Relaxed structures from a DFT study of gaseous SnF(NH2)2; name: diamidofluorotin

They can include metastable forms and fragments. An ion may have rearranged or come apart. Learned potentials proposed many of the starting structures.

The neutral form of SnF(NH2)2 (1 F, 4 H, 2 N and 1 Sn atoms, doublet), relaxed in ωB97X-D3(BJ):
8
pbc="F F F"
Sn 0.656 -0.499 -0.026
F -0.221 -2.201 -0.339
N -0.336 0.183 1.613
H 0.257 0.575 2.335
H -0.891 -0.556 2.034
N 0 0.592 -1.612
H 0.395 0.314 -2.503
H 0.14 1.591 -1.502

The cation of SnF(NH2)2 (1 F, 4 H, 2 N and 1 Sn atoms, charge +1, singlet), relaxed in ωB97X-D3(BJ):
8
pbc="F F F"
Sn -0.097 -0.396 -0.09
F -0.403 -2.199 -0.47
N -0.147 -0.019 1.787
H -0.181 0.926 2.141
H -0.536 -0.712 2.414
N 0.477 0.6 -1.622
H 0.371 0.191 -2.541
H 0.516 1.609 -1.619

The anion of SnF(NH2)2 (1 F, 4 H, 2 N and 1 Sn atoms, charge -1, singlet), relaxed in ωB97X-D3(BJ):
8
pbc="F F F"
Sn -1.112 -0.514 -0.259
F 0.246 -2.053 -0.36
N -0.287 0.336 1.491
H 0.694 0.072 1.559
H -0.731 -0.039 2.324
N 0.003 0.784 -1.493
H 0.383 0.277 -2.287
H 0.804 1.137 -0.975
